Relaxed structures: P-3m1 MgBe2N2(10-11) on I-42d AgAlTe2(101)

5 cells of MgBe2N2(10-11) on 2 of AgAlTe2(101), with [01-1-1] along [11-1]; the film is strained by +4.8% and −1.0% in the plane and −0.6% along its normal. The learned potential PET-MAD placed the film on the substrate, for up to three pairs of terminations. DFT then relaxed up to 6 Å on each side of the interface, with the rest of the substrate held and the rest of the film rigid, and the same atoms of each slab alone.

The interface (16 Ag, 16 Al, 70 Be, 35 Mg, 70 N and 32 Te atoms), relaxed in r2SCAN+rVV10:
239
Lattice="-3.1689 6.7986 0 -9.5066 -6.7986 0 0 0 51.2" pbc="T T F"
Te -11.02 1.178 6.789
Te -4.682 1.178 6.789
Te -7.873 -1.415 7.747
Te -4.704 5.383 7.747
Al -6.754 -3.708 8.041
Al -3.585 3.091 8.041
Al -9.503 -6.289 8.666
Al -6.334 0.51 8.666
Te -7.792 2.64 9.395
Te -1.454 2.64 9.395
Ag -9.36 -1.937 10.044
Ag -3.022 -1.937 10.044
Te -11.242 -0.021 10.815
Te -4.904 -0.021 10.815
Ag -9.527 2.061 11.494
Ag -3.189 2.061 11.494
Te -7.922 -2.596 12.337
Te -4.753 4.203 12.337
Al -6.338 -0.587 12.924
Al -3.169 6.212 12.924
Te -7.794 1.482 13.625
Te -1.456 1.482 13.625
Al -9.507 -3.247 14.326
Al -6.338 3.551 14.326
Te -11.091 -1.238 14.913
Te -4.753 -1.238 14.913
Ag -9.507 0.89 15.728
Ag -3.169 0.89 15.728
Te -8.051 -3.839 16.429
Te -4.882 2.959 16.429
Ag -6.338 -1.77 17.13
Ag -3.169 5.028 17.13
Te -7.922 0.359 17.944
Te -1.584 0.359 17.944
Al -9.507 -4.431 18.531
Al -6.338 2.368 18.531
Te -10.963 -2.362 19.232
Te -4.625 -2.362 19.232
Al -9.507 -0.293 19.933
Al -3.169 -0.293 19.933
Te -7.922 -5.083 20.52
Te -4.753 1.716 20.52
Ag -6.338 -2.954 21.335
Ag -3.169 3.845 21.335
Te -8.051 -0.885 22.036
Te -1.713 -0.885 22.036
Ag -9.507 -5.615 22.737
Ag -6.338 1.184 22.737
Te -11.057 -3.435 23.492
Te -7.896 3.327 23.52
Al -9.485 -1.465 24.148
Al -3.137 -1.497 24.176
Te -11.001 0.564 24.8
Te -4.469 0.683 24.78
Al -6.354 -4.156 25.458
Al -3.038 2.766 25.546
Te -7.772 -2.024 26.057
Te -4.821 4.623 26.263
Ag -6.476 0.494 26.515
Ag -0.302 0.217 26.667
Te -8.558 1.719 27.636
Te -1.7 2.303 27.666
Ag -6.421 3.375 28.134
Ag -9.284 -2.529 28.26
Be -6.243 -0.064 30.029
Be -3.719 5.4 30.032
Be -8.792 -5.5 30.061
Be -7.469 -2.804 30.06
Be -4.91 2.641 30.078
N -6.175 -1.764 30.324
N -11.889 -0.399 30.31
N -4.906 0.946 30.319
Mg -2.72 1.4 30.31
N -7.467 -4.483 30.361
Mg -11.069 -2.653 30.438
Mg -4.044 -1.229 30.423
Mg -9.746 0.132 30.362
Mg -8.48 2.806 30.381
N -3.661 3.705 30.358
N -8.945 -2.101 30.572
N -1.975 -0.718 30.641
N -6.387 3.35 30.583
N -10.193 -4.822 30.706
N -7.659 0.615 30.66
Be -8.91 -3.808 31.195
Be -7.629 -1.04 31.16
Be -0.671 0.309 31.202
Be -6.372 1.637 31.164
Be -5.087 4.402 31.169
Be -7.138 -4.681 32.08
Be -5.872 -1.969 32.069
Be -11.572 -0.602 32.068
Be -4.591 0.768 32.07
Be -3.347 3.467 32.076
N -5.782 -3.701 32.586
N -11.493 -2.342 32.591
N -4.526 -0.982 32.59
N -10.226 0.376 32.588
N -3.26 1.74 32.595
Mg -9.415 -1.795 32.745
Mg -2.438 -0.435 32.745
Mg -8.142 0.92 32.739
Mg -1.178 2.279 32.75
Mg -6.871 3.639 32.746
N -8.567 -3.964 32.897
N -7.312 -1.271 32.872
N -0.325 0.088 32.894
N -6.034 1.47 32.875
N -4.779 4.179 32.887
Be -8.482 -5.71 33.413
Be -7.216 -2.985 33.413
Be -5.946 -0.268 33.401
Be -4.678 2.452 33.413
Be -3.411 5.173 33.411
Be -5.494 -3.889 34.322
Be -11.198 -2.529 34.322
Be -4.226 -1.169 34.322
Be -9.93 0.19 34.322
Be -2.959 1.55 34.322
N -4.136 -2.909 34.857
N -9.84 -1.549 34.857
N -2.869 -0.189 34.857
N -8.573 1.171 34.857
N -1.601 2.53 34.857
Mg -9.009 -3.714 34.994
Mg -7.742 -0.995 34.994
Mg -0.77 0.365 34.994
Mg -6.474 1.725 34.994
Mg -5.207 4.444 34.994
N -6.913 -3.162 35.129
N -5.645 -0.443 35.129
N -11.349 0.917 35.129
N -4.378 2.276 35.129
N -3.11 4.996 35.129
Be -5.556 -2.184 35.664
Be -11.26 -0.824 35.664
Be -4.289 0.535 35.664
Be -9.993 1.895 35.664
Be -3.021 3.255 35.664
Be -9.539 -1.719 36.58
Be -2.568 -0.359 36.58
Be -8.272 1 36.58
Be -1.3 2.36 36.58
Be -7.004 3.72 36.58
N -9.449 -3.458 37.115
N -8.181 -0.739 37.115
N -1.21 0.621 37.115
N -6.914 1.98 37.115
N -5.646 4.7 37.115
Mg -8.618 -5.623 37.252
Mg -7.35 -2.904 37.252
Mg -6.083 -0.185 37.252
Mg -4.815 2.535 37.252
Mg -3.548 5.254 37.252
N -5.254 -2.352 37.387
N -10.958 -0.993 37.387
N -3.986 0.367 37.387
N -9.69 1.727 37.387
N -2.719 3.086 37.387
Be -10.869 -2.734 37.922
Be -3.897 -1.374 37.922
Be -9.601 -0.015 37.922
Be -2.63 1.345 37.922
Be -8.334 2.705 37.922
Be -9.148 -3.628 38.837
Be -7.88 -0.909 38.837
Be -0.909 0.451 38.837
Be -6.613 1.81 38.837
Be -5.345 4.53 38.837
N -9.058 -5.368 39.372
N -7.79 -2.648 39.372
N -6.523 0.071 39.372
N -5.255 2.791 39.372
N -3.987 5.51 39.372
Mg -6.959 -4.814 39.51
Mg -5.692 -2.094 39.51
Mg -11.396 -0.734 39.51
Mg -4.424 0.625 39.51
Mg -3.157 3.345 39.51
N -10.567 -2.902 39.644
N -3.595 -1.542 39.644
N -9.299 -0.183 39.644
N -2.328 1.177 39.644
N -8.032 2.537 39.644
Be -10.478 -4.643 40.179
Be -9.21 -1.924 40.179
Be -2.239 -0.564 40.179
Be -7.943 0.795 40.179
Be -6.675 3.515 40.179
Be -8.757 -5.543 41.083
Be -7.489 -2.823 41.083
Be -6.222 -0.104 41.083
Be -4.954 2.616 41.083
Be -3.687 5.335 41.083
N -7.4 -4.553 41.597
N -6.133 -1.833 41.597
N -11.837 -0.473 41.597
N -4.865 0.886 41.597
N -3.598 3.606 41.597
Mg -11 -2.649 41.752
Mg -4.028 -1.29 41.752
Mg -9.732 0.07 41.752
Mg -2.761 1.43 41.752
Mg -8.465 2.79 41.752
N -10.175 -4.833 41.897
N -8.907 -2.113 41.897
N -1.936 -0.753 41.897
N -7.64 0.606 41.897
N -6.372 3.326 41.897
Be -8.825 -3.854 42.424
Be -7.557 -1.135 42.424
Be -0.586 0.225 42.424
Be -6.29 1.585 42.424
Be -5.022 4.304 42.424
Be -7.057 -4.758 43.313
Be -5.79 -2.038 43.313
Be -11.493 -0.679 43.313
Be -4.522 0.681 43.313
Be -3.254 3.401 43.313
N -5.763 -3.723 43.845
N -11.467 -2.364 43.845
N -4.495 -1.004 43.845
N -10.199 0.356 43.845
N -3.228 1.715 43.845
Mg -9.399 -1.817 44.069
Mg -2.427 -0.457 44.069
Mg -8.131 0.903 44.069
Mg -1.16 2.263 44.069
Mg -6.864 3.622 44.069
N -8.522 -4.053 44.162
N -7.254 -1.333 44.162
N -0.282 0.026 44.162
N -5.987 1.386 44.162
N -4.719 4.106 44.162
Be -8.463 -5.754 44.439
Be -7.195 -3.035 44.439
Be -5.928 -0.315 44.439
Be -4.66 2.404 44.439
Be -3.393 5.124 44.439

The strained slab of P-3m1 MgBe2N2(10-11) alone (70 Be, 35 Mg and 70 N atoms), relaxed in r2SCAN+rVV10:
175
Lattice="-3.1689 6.7986 0 -9.5066 -6.7986 0 0 0 28" pbc="T T F"
Be -8.786 -5.494 6.803
Be -7.518 -2.775 6.803
Be -6.25 -0.055 6.803
Be -4.983 2.664 6.803
Be -3.715 5.383 6.803
N -7.457 -4.479 7.073
N -6.19 -1.76 7.072
N -11.894 -0.4 7.072
N -4.922 0.96 7.072
N -3.655 3.679 7.072
Mg -11.014 -2.632 7.176
Mg -4.042 -1.273 7.176
Mg -9.746 0.088 7.176
Mg -2.775 1.447 7.176
Mg -8.479 2.807 7.176
N -10.216 -4.803 7.39
N -8.949 -2.084 7.389
N -1.977 -0.724 7.389
N -7.681 0.636 7.389
N -6.414 3.355 7.39
Be -8.92 -3.771 7.925
Be -7.652 -1.052 7.925
Be -0.681 0.308 7.926
Be -6.384 1.668 7.926
Be -5.117 4.387 7.926
Be -7.148 -4.679 8.822
Be -5.881 -1.959 8.822
Be -11.585 -0.6 8.822
Be -4.613 0.76 8.822
Be -3.345 3.479 8.822
N -5.796 -3.699 9.342
N -11.5 -2.34 9.342
N -4.529 -0.98 9.342
N -10.233 0.38 9.342
N -3.261 1.739 9.342
Mg -9.41 -1.802 9.495
Mg -2.439 -0.442 9.495
Mg -8.143 0.918 9.495
Mg -1.171 2.277 9.495
Mg -6.875 3.637 9.495
N -8.573 -3.978 9.636
N -7.306 -1.258 9.636
N -0.334 0.101 9.636
N -6.038 1.461 9.636
N -4.77 4.18 9.636
Be -8.484 -5.706 10.161
Be -7.216 -2.987 10.161
Be -5.949 -0.268 10.161
Be -4.681 2.452 10.161
Be -3.414 5.171 10.161
Be -5.496 -3.889 11.071
Be -11.2 -2.529 11.071
Be -4.229 -1.17 11.071
Be -9.933 0.19 11.071
Be -2.961 1.55 11.071
N -4.138 -2.909 11.606
N -9.842 -1.549 11.606
N -2.871 -0.19 11.606
N -8.575 1.17 11.606
N -1.603 2.53 11.606
Mg -9.012 -3.714 11.743
Mg -7.744 -0.995 11.743
Mg -0.772 0.365 11.743
Mg -6.476 1.725 11.743
Mg -5.209 4.444 11.743
N -6.915 -3.163 11.878
N -5.647 -0.443 11.878
N -11.351 0.916 11.878
N -4.38 2.276 11.878
N -3.112 4.996 11.878
Be -5.559 -2.184 12.413
Be -11.262 -0.825 12.413
Be -4.291 0.535 12.413
Be -9.995 1.895 12.413
Be -3.023 3.254 12.413
Be -9.541 -1.719 13.329
Be -2.57 -0.36 13.329
Be -8.274 1 13.329
Be -1.302 2.36 13.329
Be -7.006 3.72 13.329
N -9.451 -3.459 13.864
N -8.184 -0.739 13.864
N -1.212 0.62 13.864
N -6.916 1.98 13.864
N -5.649 4.7 13.864
Mg -8.62 -5.624 14.001
Mg -7.353 -2.904 14.001
Mg -6.085 -0.185 14.001
Mg -4.818 2.534 14.001
Mg -3.55 5.254 14.001
N -5.256 -2.353 14.136
N -10.96 -0.993 14.136
N -3.989 0.367 14.136
N -9.693 1.726 14.136
N -2.721 3.086 14.136
Be -10.871 -2.734 14.671
Be -3.9 -1.375 14.671
Be -9.604 -0.015 14.671
Be -2.632 1.345 14.671
Be -8.336 2.705 14.671
Be -9.15 -3.629 15.586
Be -7.883 -0.909 15.586
Be -0.911 0.45 15.586
Be -6.615 1.81 15.586
Be -5.348 4.529 15.586
N -9.06 -5.368 16.121
N -7.793 -2.649 16.121
N -6.525 0.071 16.121
N -5.257 2.79 16.121
N -3.99 5.51 16.121
Mg -6.961 -4.814 16.258
Mg -5.694 -2.094 16.258
Mg -11.398 -0.735 16.258
Mg -4.426 0.625 16.258
Mg -3.159 3.345 16.258
N -10.569 -2.902 16.393
N -3.598 -1.543 16.393
N -9.302 -0.183 16.393
N -2.33 1.177 16.393
N -8.034 2.536 16.393
Be -10.48 -4.644 16.928
Be -9.213 -1.924 16.928
Be -2.241 -0.565 16.928
Be -7.945 0.795 16.928
Be -6.678 3.515 16.928
Be -8.759 -5.543 17.832
Be -7.492 -2.824 17.832
Be -6.224 -0.104 17.832
Be -4.956 2.615 17.832
Be -3.689 5.335 17.832
N -7.403 -4.553 18.346
N -6.135 -1.834 18.346
N -11.839 -0.474 18.346
N -4.868 0.886 18.346
N -3.6 3.605 18.346
Mg -11.002 -2.65 18.501
Mg -4.031 -1.29 18.501
Mg -9.735 0.07 18.501
Mg -2.763 1.43 18.501
Mg -8.467 2.789 18.501
N -10.177 -4.833 18.646
N -8.91 -2.114 18.646
N -1.938 -0.754 18.646
N -7.642 0.606 18.646
N -6.375 3.325 18.646
Be -8.827 -3.855 19.173
Be -7.56 -1.135 19.173
Be -0.588 0.225 19.173
Be -6.292 1.584 19.173
Be -5.025 4.304 19.173
Be -7.059 -4.758 20.062
Be -5.792 -2.039 20.062
Be -11.496 -0.679 20.062
Be -4.524 0.681 20.062
Be -3.257 3.4 20.062
N -5.765 -3.724 20.594
N -11.469 -2.364 20.594
N -4.497 -1.004 20.594
N -10.201 0.355 20.594
N -3.23 1.715 20.594
Mg -9.401 -1.817 20.817
Mg -2.43 -0.457 20.817
Mg -8.134 0.903 20.817
Mg -1.162 2.262 20.817
Mg -6.866 3.622 20.817
N -8.524 -4.053 20.911
N -7.256 -1.333 20.911
N -0.285 0.026 20.911
N -5.989 1.386 20.911
N -4.721 4.105 20.911
Be -8.465 -5.754 21.188
Be -7.198 -3.035 21.188
Be -5.93 -0.316 21.188
Be -4.662 2.404 21.188
Be -3.395 5.123 21.188

The interface (16 Ag, 16 Al, 70 Be, 35 Mg, 70 N and 32 Te atoms), relaxed in r2SCAN+rVV10:
239
Lattice="-3.1689 6.7986 0 -9.5066 -6.7986 0 0 0 51.2" pbc="T T F"
Te -5.392 -2.876 6.773
Te -2.223 3.923 6.773
Ag -9.743 -4.374 7.591
Ag -6.574 2.425 7.591
Ag -9.886 -1.518 8.243
Ag -3.548 -1.518 8.243
Te -10.927 1.103 8.703
Te -4.589 1.103 8.703
Al -6.248 -3.535 9.12
Al -3.079 3.264 9.12
Te -7.747 -1.505 9.943
Te -4.579 5.293 9.943
Al -9.491 -6.187 10.622
Al -6.322 0.611 10.622
Te -7.912 2.606 11.193
Te -1.575 2.606 11.193
Ag -9.507 -2.064 12.025
Ag -3.169 -2.064 12.025
Te -11.22 0.005 12.726
Te -4.882 0.005 12.726
Ag -9.507 2.074 13.427
Ag -3.169 2.074 13.427
Te -7.922 -2.596 14.241
Te -4.753 4.203 14.241
Al -6.338 -0.587 14.828
Al -3.169 6.212 14.828
Te -7.794 1.482 15.529
Te -1.456 1.482 15.529
Al -9.507 -3.247 16.23
Al -6.338 3.551 16.23
Te -11.091 -1.238 16.817
Te -4.753 -1.238 16.817
Ag -9.507 0.89 17.632
Ag -3.169 0.89 17.632
Te -8.051 -3.839 18.333
Te -4.882 2.959 18.333
Ag -6.338 -1.77 19.034
Ag -3.169 5.028 19.034
Te -7.922 0.359 19.848
Te -1.584 0.359 19.848
Al -9.507 -4.431 20.436
Al -6.338 2.368 20.436
Te -10.963 -2.362 21.136
Te -4.625 -2.362 21.136
Al -9.507 -0.293 21.837
Al -3.169 -0.293 21.837
Te -7.922 -5.083 22.424
Te -4.753 1.716 22.424
Ag -3.112 3.8 23.322
Ag -6.276 -3.018 23.356
Te -8.017 -0.866 23.869
Te -1.645 -0.844 23.871
Ag -9.418 -5.605 24.711
Ag -6.029 0.933 24.762
Te -7.619 3.19 25.35
Te -1.539 3.254 25.572
Al -9.552 -1.424 25.909
Al -3.092 -1.399 25.968
Al -6.711 -3.957 26.455
Te -10.982 0.562 26.907
Te -4.484 0.547 27.015
Te -7.62 -1.857 27.559
Al -2.881 2.558 27.791
Te -4.562 4.704 27.772
N -2.283 2.297 29.561
Be -3.604 1.159 29.946
Be -10.515 -0.176 30.041
Be -2.294 3.979 29.995
Be -6.063 -4.269 30.103
Be -4.805 -1.516 30.077
Mg -1.266 -0.214 30.212
Mg -9.537 -4.147 30.317
Mg -5.788 4.008 30.323
N -4.748 -3.235 30.357
N -10.461 -1.883 30.368
Mg -8.287 -1.422 30.384
N -3.463 -0.496 30.394
N -9.175 0.825 30.371
Mg -7.014 1.268 30.431
N -7.494 -3.596 30.707
N -6.214 -0.837 30.709
N -11.956 0.498 30.673
N -4.94 1.875 30.702
N -3.662 4.56 30.777
Be -7.462 -5.267 31.216
Be -6.193 -2.538 31.215
Be -4.9 0.183 31.246
Be -3.748 2.946 31.249
Be -11.88 -1.194 31.251
Be -10.118 -2.087 32.08
Be -3.146 -0.732 32.078
Be -8.86 0.616 32.096
Be -7.59 3.353 32.093
Be -1.835 1.923 32.419
N -10.065 -3.848 32.604
N -8.781 -1.128 32.633
N -1.804 0.259 32.645
N -7.51 1.602 32.631
N -6.236 4.327 32.632
Mg -9.195 -6.038 32.756
Mg -7.953 -3.296 32.766
Mg -6.694 -0.582 32.777
Mg -5.453 2.145 32.781
Mg -4.179 4.912 32.782
N -5.847 -2.754 32.932
N -11.55 -1.386 32.949
N -4.586 -0.035 32.949
N -10.288 1.316 32.934
N -3.274 2.648 32.891
Be -4.492 -1.765 33.448
Be -8.928 2.316 33.443
Be -1.958 3.732 33.446
Be -10.186 -0.403 33.456
Be -3.27 0.907 33.467
Be -9.746 -4.026 34.364
Be -8.478 -1.306 34.364
Be -1.507 0.054 34.364
Be -7.211 1.413 34.364
Be -5.943 4.133 34.364
N -9.656 -5.765 34.899
N -8.388 -3.045 34.899
N -7.121 -0.326 34.899
N -5.853 2.393 34.899
N -4.585 5.113 34.899
Mg -7.557 -5.21 35.036
Mg -6.29 -2.491 35.036
Mg -11.994 -1.131 35.036
Mg -5.022 0.228 35.036
Mg -3.755 2.948 35.036
N -4.193 -1.94 35.171
N -9.897 -0.58 35.171
N -2.926 0.78 35.171
N -8.63 2.14 35.171
N -1.658 3.499 35.171
Be -9.808 -2.321 35.706
Be -2.837 -0.961 35.706
Be -8.541 0.399 35.706
Be -1.569 1.758 35.706
Be -7.273 3.118 35.706
Be -9.355 -5.935 36.622
Be -8.087 -3.216 36.622
Be -6.82 -0.496 36.622
Be -5.552 2.223 36.622
Be -4.285 4.943 36.622
N -7.997 -4.955 37.157
N -6.729 -2.235 37.157
N -5.462 0.484 37.157
N -4.194 3.203 37.157
N -2.927 5.923 37.157
Mg -4.631 -1.681 37.294
Mg -10.335 -0.321 37.294
Mg -3.363 1.038 37.294
Mg -9.067 2.398 37.294
Mg -2.096 3.758 37.294
N -9.506 -2.489 37.429
N -2.534 -1.129 37.429
N -8.238 0.23 37.429
N -1.267 1.59 37.429
N -6.971 2.95 37.429
Be -9.417 -4.23 37.964
Be -8.149 -1.511 37.964
Be -1.178 -0.151 37.964
Be -6.882 1.208 37.964
Be -5.614 3.928 37.964
Be -7.696 -5.125 38.879
Be -6.428 -2.406 38.879
Be -12.132 -1.046 38.879
Be -5.161 0.314 38.879
Be -3.893 3.033 38.879
N -6.338 -4.145 39.414
N -5.071 -1.425 39.414
N -10.775 -0.066 39.414
N -3.803 1.294 39.414
N -2.536 4.013 39.414
Mg -9.944 -2.231 39.551
Mg -2.972 -0.871 39.551
Mg -8.676 0.489 39.551
Mg -1.705 1.848 39.551
Mg -7.409 3.208 39.551
N -9.115 -4.399 39.686
N -7.847 -1.679 39.686
N -0.876 -0.32 39.686
N -6.58 1.04 39.686
N -5.312 3.76 39.686
Be -9.026 -6.14 40.221
Be -7.758 -3.421 40.221
Be -6.491 -0.701 40.221
Be -5.223 2.018 40.221
Be -3.956 4.738 40.221
Be -4.77 -1.6 41.125
Be -10.474 -0.241 41.125
Be -3.502 1.119 41.125
Be -9.206 2.479 41.125
Be -2.235 3.839 41.125
N -4.681 -3.33 41.639
N -10.385 -1.97 41.639
N -3.413 -0.61 41.639
N -9.117 0.749 41.639
N -2.146 2.109 41.639
Mg -9.548 -4.146 41.794
Mg -8.28 -1.426 41.794
Mg -1.309 -0.067 41.794
Mg -7.013 1.293 41.794
Mg -5.745 4.013 41.794
N -7.455 -3.61 41.939
N -6.188 -0.89 41.939
N -11.892 0.469 41.939
N -4.92 1.829 41.939
N -3.653 4.549 41.939
Be -6.105 -2.631 42.466
Be -11.809 -1.272 42.466
Be -4.838 0.088 42.466
Be -10.542 1.448 42.466
Be -3.57 2.808 42.466
Be -10.041 -2.175 43.355
Be -3.07 -0.815 43.355
Be -8.774 0.544 43.355
Be -1.802 1.904 43.355
Be -7.506 3.264 43.355
N -10.015 -3.86 43.887
N -8.747 -1.141 43.887
N -1.776 0.219 43.887
N -7.48 1.579 43.887
N -6.212 4.298 43.887
Mg -9.214 -6.033 44.111
Mg -7.947 -3.313 44.111
Mg -6.679 -0.594 44.111
Mg -5.412 2.126 44.111
Mg -4.144 4.845 44.111
N -5.802 -2.83 44.204
N -11.506 -1.47 44.204
N -4.535 -0.11 44.204
N -10.239 1.249 44.204
N -3.267 2.609 44.204
Be -4.476 -1.812 44.481
Be -10.18 -0.452 44.481
Be -3.208 0.908 44.481
Be -8.912 2.267 44.481
Be -1.941 3.627 44.481
